Relaxed surfaces of Ru4Ir2Cu3Pt3O24 (Immm)

Miller indices refer to the conventional cell with roughly a = 6.3 Å, b = 6.4 Å, c = 18.8 Å. A slab's termination, or an adsorbate's site, needn't be the most stable one. Unless it was free, the lattice is the bulk crystal's, which may come from another functional.

A (010) slab (9 Cu, 6 Ir, 72 O, 9 Pt and 12 Ru atoms, net moment 3.7 μB), relaxed in r2SCAN:
108
Lattice="6.2954 0 0 0 18.7856 0 0 0 23.2095" pbc="T T F"
O 0 0.002 7.17
O 0 6.268 7.229
O 0 9.396 7.244
O 0 12.514 7.227
O 0 3.105 7.275
O 0 15.674 7.273
O 1.945 1.571 8.225
O 4.351 1.571 8.225
O 1.948 7.843 8.19
O 4.347 7.843 8.19
O 1.952 10.935 8.235
O 4.343 10.935 8.235
O 1.945 17.213 8.218
O 4.35 17.213 8.218
Ru 0 1.534 8.31
O 1.923 4.683 8.346
O 4.373 4.683 8.346
Ru 0 7.817 8.31
Ru 0 10.976 8.306
Ru 0 17.253 8.302
Pt 3.148 -0.001 8.432
Cu 3.148 3.113 8.39
Ir 0 4.716 8.422
Pt 3.148 6.28 8.422
Cu 3.148 9.384 8.387
Pt 3.148 12.502 8.444
Ir 0 14.071 8.424
O 1.923 14.101 8.352
O 4.372 14.101 8.352
Cu 3.148 15.671 8.388
O 0 3.114 9.621
O 0 6.31 9.605
O 0 9.389 9.616
O 0 12.475 9.612
O 0 15.676 9.619
O 0 18.781 9.6
O 3.148 -0.001 10.412
O 3.148 3.112 10.404
O 3.148 6.272 10.427
O 3.148 9.388 10.399
O 3.148 12.516 10.426
O 3.148 15.679 10.403
Cu 0 0.005 11.605
O 1.27 1.581 11.605
Ru 3.148 1.619 11.605
O 5.025 1.581 11.605
Pt 0 3.123 11.605
Ir 3.148 4.642 11.605
O 1.235 4.686 11.605
O 5.06 4.686 11.605
Cu 0 6.281 11.605
O 1.24 7.856 11.605
Ru 3.148 7.886 11.605
O 5.056 7.856 11.605
Pt 0 9.396 11.605
O 1.27 10.928 11.605
Ru 3.148 10.888 11.605
O 5.025 10.928 11.605
Cu 0 12.512 11.605
O 1.237 14.108 11.605
O 5.058 14.108 11.605
Ir 3.148 14.152 11.605
Pt 0 15.668 11.605
O 1.269 17.208 11.605
Ru 3.148 17.172 11.605
O 5.026 17.208 11.605
O 3.148 -0.001 12.797
O 3.148 3.112 12.805
O 3.148 6.272 12.782
O 3.148 9.388 12.81
O 3.148 12.516 12.784
O 3.148 15.679 12.807
O 0 3.114 13.589
O 0 6.31 13.604
O 0 9.389 13.594
O 0 12.475 13.598
O 0 15.676 13.59
O 0 18.781 13.61
Pt 3.148 -0.001 14.777
Cu 3.148 3.113 14.819
Ir 0 4.716 14.787
Pt 3.148 6.28 14.788
Cu 3.148 9.384 14.823
Pt 3.148 12.502 14.765
Ir 0 14.071 14.785
Cu 3.148 15.671 14.821
Ru 0 1.534 14.899
O 1.923 4.683 14.863
O 4.373 4.683 14.863
Ru 0 7.817 14.899
Ru 0 10.976 14.904
O 1.923 14.101 14.858
O 4.372 14.101 14.858
Ru 0 17.253 14.907
O 1.945 1.571 14.984
O 4.351 1.571 14.984
O 1.948 7.843 15.02
O 4.347 7.843 15.02
O 1.952 10.935 14.975
O 4.343 10.935 14.975
O 1.945 17.213 14.991
O 4.35 17.213 14.991
O 0 3.105 15.935
O 0 15.674 15.936
O 0 0.002 16.04
O 0 6.268 15.98
O 0 9.396 15.966
O 0 12.514 15.983

A (010) slab with H2O added as an adsorbate (9 Cu, 2 H, 6 Ir, 73 O, 9 Pt and 12 Ru atoms, net moment 3.5 μB), relaxed in r2SCAN with the first 66 atoms held:
111
Lattice="6.2954 0 0 0 18.7856 0 0 0 23.2095" pbc="T T F"
O 0 0.002 5.92
O 0 3.105 6.025
O 0 6.268 5.979
O 0 9.396 5.994
O 0 12.514 5.977
O 0 15.674 6.023
O 1.948 7.843 6.94
O 4.347 7.843 6.94
O 1.945 1.571 6.975
O 4.351 1.571 6.975
O 1.952 10.935 6.985
O 4.343 10.935 6.985
O 1.945 17.213 6.968
O 4.35 17.213 6.968
Ru 0 1.534 7.06
Cu 3.148 3.113 7.14
O 1.923 4.683 7.096
O 4.373 4.683 7.096
Ru 0 7.817 7.06
Cu 3.148 9.384 7.137
Ru 0 10.976 7.056
O 1.923 14.101 7.102
O 4.372 14.101 7.102
Cu 3.148 15.671 7.138
Ru 0 17.253 7.052
Pt 3.148 -0.001 7.182
Ir 0 4.716 7.172
Pt 3.148 6.28 7.172
Pt 3.148 12.502 7.194
Ir 0 14.071 7.174
O 0 3.114 8.371
O 0 6.31 8.355
O 0 9.389 8.366
O 0 12.475 8.362
O 0 15.676 8.369
O 0 18.781 8.35
O 3.148 9.388 9.149
O 3.148 -0.001 9.162
O 3.148 3.112 9.154
O 3.148 6.272 9.177
O 3.148 12.516 9.176
O 3.148 15.679 9.153
Cu 0 0.005 10.355
O 1.27 1.581 10.355
Ru 3.148 1.619 10.355
O 5.025 1.581 10.355
Pt 0 3.123 10.355
Ir 3.148 4.642 10.355
O 1.235 4.686 10.355
O 5.06 4.686 10.355
Cu 0 6.281 10.355
O 1.24 7.856 10.355
Ru 3.148 7.886 10.355
O 5.056 7.856 10.355
Pt 0 9.396 10.355
O 1.27 10.928 10.355
Ru 3.148 10.888 10.355
O 5.025 10.928 10.355
Cu 0 12.512 10.355
O 1.237 14.108 10.355
O 5.058 14.108 10.355
Ir 3.148 14.152 10.355
Pt 0 15.668 10.355
O 1.269 17.208 10.355
Ru 3.148 17.172 10.355
O 5.026 17.208 10.355
O 3.149 0.001 11.548
O 3.153 6.273 11.532
O 3.148 3.113 11.557
O 3.16 9.371 11.553
O 3.196 12.516 11.577
O 3.159 15.688 11.552
O 6.283 3.119 12.34
O 6.246 9.382 12.342
O 6.238 12.49 12.347
O 6.248 15.691 12.337
O 6.278 0.003 12.359
O 6.278 6.317 12.359
Pt 3.13 0.012 13.529
Ir 6.279 4.721 13.54
Pt 3.13 6.285 13.548
Pt 3.092 12.532 13.529
O 1.888 14.143 13.5
Ir 6.258 14.091 13.53
Ru 6.279 1.544 13.65
Cu 3.132 3.124 13.568
O 1.905 4.689 13.613
O 4.359 4.69 13.621
Cu 3.129 9.382 13.558
O 1.911 10.918 13.559
Ru 6.261 10.981 13.626
O 4.335 14.12 13.648
Cu 3.126 15.693 13.565
O 1.929 1.583 13.734
O 4.335 1.582 13.743
Ru 6.275 7.819 13.652
O 1.924 17.229 13.731
Ru 6.275 17.265 13.654
O 1.929 7.846 13.776
O 4.327 7.85 13.8
O 4.311 10.95 13.756
O 4.331 17.225 13.759
O 6.281 3.111 14.691
O 6.283 6.274 14.738
O 6.295 9.416 14.707
O 6.286 15.681 14.684
O 6.283 0.01 14.789
O 0.096 12.517 14.769
H 1.702 12.531 15.548
O 2.701 12.571 15.591
H 3.002 11.729 15.964

A (010) slab with NH3 added as an adsorbate (9 Cu, 3 H, 6 Ir, 1 N, 72 O, 9 Pt and 12 Ru atoms, net moment 3.5 μB), relaxed in r2SCAN with the first 66 atoms held:
112
Lattice="6.2954 0 0 0 18.7856 0 0 0 23.2095" pbc="T T F"
O 0 0.002 5.92
O 0 3.105 6.025
O 0 6.268 5.979
O 0 9.396 5.994
O 0 12.514 5.977
O 0 15.674 6.023
O 1.948 7.843 6.94
O 4.347 7.843 6.94
O 1.945 1.571 6.975
O 4.351 1.571 6.975
O 1.952 10.935 6.985
O 4.343 10.935 6.985
O 1.945 17.213 6.968
O 4.35 17.213 6.968
Ru 0 1.534 7.06
Cu 3.148 3.113 7.14
O 1.923 4.683 7.096
O 4.373 4.683 7.096
Ru 0 7.817 7.06
Cu 3.148 9.384 7.137
Ru 0 10.976 7.056
O 1.923 14.101 7.102
O 4.372 14.101 7.102
Cu 3.148 15.671 7.138
Ru 0 17.253 7.052
Pt 3.148 -0.001 7.182
Ir 0 4.716 7.172
Pt 3.148 6.28 7.172
Pt 3.148 12.502 7.194
Ir 0 14.071 7.174
O 0 3.114 8.371
O 0 6.31 8.355
O 0 9.389 8.366
O 0 12.475 8.362
O 0 15.676 8.369
O 0 18.781 8.35
O 3.148 9.388 9.149
O 3.148 -0.001 9.162
O 3.148 3.112 9.154
O 3.148 6.272 9.177
O 3.148 12.516 9.176
O 3.148 15.679 9.153
Cu 0 0.005 10.355
O 1.27 1.581 10.355
Ru 3.148 1.619 10.355
O 5.025 1.581 10.355
Pt 0 3.123 10.355
Ir 3.148 4.642 10.355
O 1.235 4.686 10.355
O 5.06 4.686 10.355
Cu 0 6.281 10.355
O 1.24 7.856 10.355
Ru 3.148 7.886 10.355
O 5.056 7.856 10.355
Pt 0 9.396 10.355
O 1.27 10.928 10.355
Ru 3.148 10.888 10.355
O 5.025 10.928 10.355
Cu 0 12.512 10.355
O 1.237 14.108 10.355
O 5.058 14.108 10.355
Ir 3.148 14.152 10.355
Pt 0 15.668 10.355
O 1.269 17.208 10.355
Ru 3.148 17.172 10.355
O 5.026 17.208 10.355
O 3.147 0.001 11.548
O 3.146 6.273 11.532
O 3.147 3.113 11.557
O 3.145 9.369 11.553
O 3.137 12.516 11.573
O 3.145 15.688 11.551
O 0.003 3.121 12.341
O 0.011 9.384 12.343
O 0.014 12.494 12.349
O 0.01 15.693 12.34
O 0.004 0.004 12.362
O 0.004 6.319 12.36
Pt 3.152 0.017 13.532
Ir 0.003 4.724 13.541
Pt 3.151 6.286 13.549
Ir 0.006 14.091 13.532
Cu 3.151 3.126 13.567
O 1.924 4.691 13.62
O 4.378 4.691 13.617
Cu 3.15 9.38 13.559
O 4.355 10.925 13.637
Ru 0.004 10.984 13.632
Pt 3.158 12.53 13.556
O 1.934 14.136 13.62
O 4.374 14.141 13.575
Cu 3.151 15.703 13.553
Ru 0.004 1.548 13.651
O 1.948 1.586 13.744
O 4.355 1.586 13.741
Ru 0.004 7.822 13.651
O 1.953 10.931 13.687
O 4.356 17.232 13.748
Ru 0.004 17.269 13.656
O 1.952 7.85 13.793
O 4.351 7.849 13.786
O 1.949 17.23 13.755
O 0.003 3.113 14.693
O 0.002 6.275 14.738
O 6.294 9.416 14.715
O 0.001 15.683 14.695
O 0.003 0.012 14.793
O 6.27 12.518 14.761
N 3.245 12.539 15.605
H 4.232 12.543 15.864
H 2.788 11.702 15.956
H 2.776 13.361 15.975
